Relaxed crystal structures

Al2SeO6 (Pnnm), relaxed in r2SCAN:
{"group": "Pnnm", "cell": {"a": 4.474, "b": 4.775, "c": 7.928}, "sites": [["Al", "4e", 0, 0, 0.1912], ["Se", "2c", 0, 0.5, 0], ["O", "4g", 0.1995, 0.1852, 0], ["O", "8h", 0.2257, 0.6632, 0.163]]}

Al2SeO6 (P42/mnm), relaxed in r2SCAN:
{"group": "P4_2/mnm", "cell": {"a": 4.352, "c": 8.44}, "sites": [["Se", "2a", 0, 0, 0], ["Al", "4e", 0, 0, 0.335], ["O", "4f", 0.2958, 0.2958, 0], ["O", "8j", 0.3094, 0.3094, 0.3395]]}

Ac2HgS4 (C2/m), relaxed in r2SCAN:
{"group": "C2/m", "cell": {"a": 17.293, "b": 4.678, "c": 12.549, "beta": 119.24}, "sites": [["Hg", "4i", 0.1266, 0, 0.1739], ["Ac", "4i", 0.1614, 0, 0.7984], ["Ac", "4i", 0.3781, 0, 0.546], ["S", "4i", 0.0408, 0, 0.2696], ["S", "4i", 0.2048, 0, 0.0664], ["S", "4i", 0.2326, 0, 0.618], ["S", "4i", 0.4246, 0, 0.3483]]}

Ac2HgS4 (I-42d), relaxed in r2SCAN:
{"group": "I-42d", "cell": {"a": 9.825, "c": 9.111}, "sites": [["Hg", "4a", 0, 0, 0], ["Ac", "8d", 0.7334, 0.25, 0.125], ["S", "16e", 0.9487, 0.2615, 0.3637]]}

CaAc2S4 (I-42d), relaxed in r2SCAN:
{"group": "I-42d", "cell": {"a": 8.894, "c": 9.028}, "sites": [["Ca", "4a", 0, 0, 0], ["Ac", "8d", 0.6314, 0.25, 0.125], ["S", "16e", 0.9278, 0.1833, 0.3016]]}

BaSb2Se4 (P21/c), relaxed in r2SCAN:
{"group": "P2_1/c", "cell": {"a": 8.644, "b": 21.177, "c": 12.644, "beta": 132.27}, "sites": [["Ba", "4e", 0.1534, 0.1934, 0.1027], ["Ba", "4e", 0.3428, 0.704, 0.8978], ["Sb", "4e", 0.0089, 0.5028, 0.3541], ["Sb", "4e", 0.1613, 0.6239, 0.1456], ["Sb", "4e", 0.3731, 0.1123, 0.8825], ["Sb", "4e", 0.394, 0.0354, 0.5896], ["Se", "4e", 0.0193, 0.0373, 0.6684], ["Se", "4e", 0.194, 0.6468, 0.3614], ["Se", "4e", 0.1979, 0.2175, 0.8538], ["Se", "4e", 0.2303, 0.1545, 0.5696], ["Se", "4e", 0.2399, 0.5875, 0.683], ["Se", "4e", 0.3177, 0.7293, 0.1474], ["Se", "4e", 0.3563, 0.0618, 0.0661], ["Se", "4e", 0.3974, 0.075, 0.3959]]}
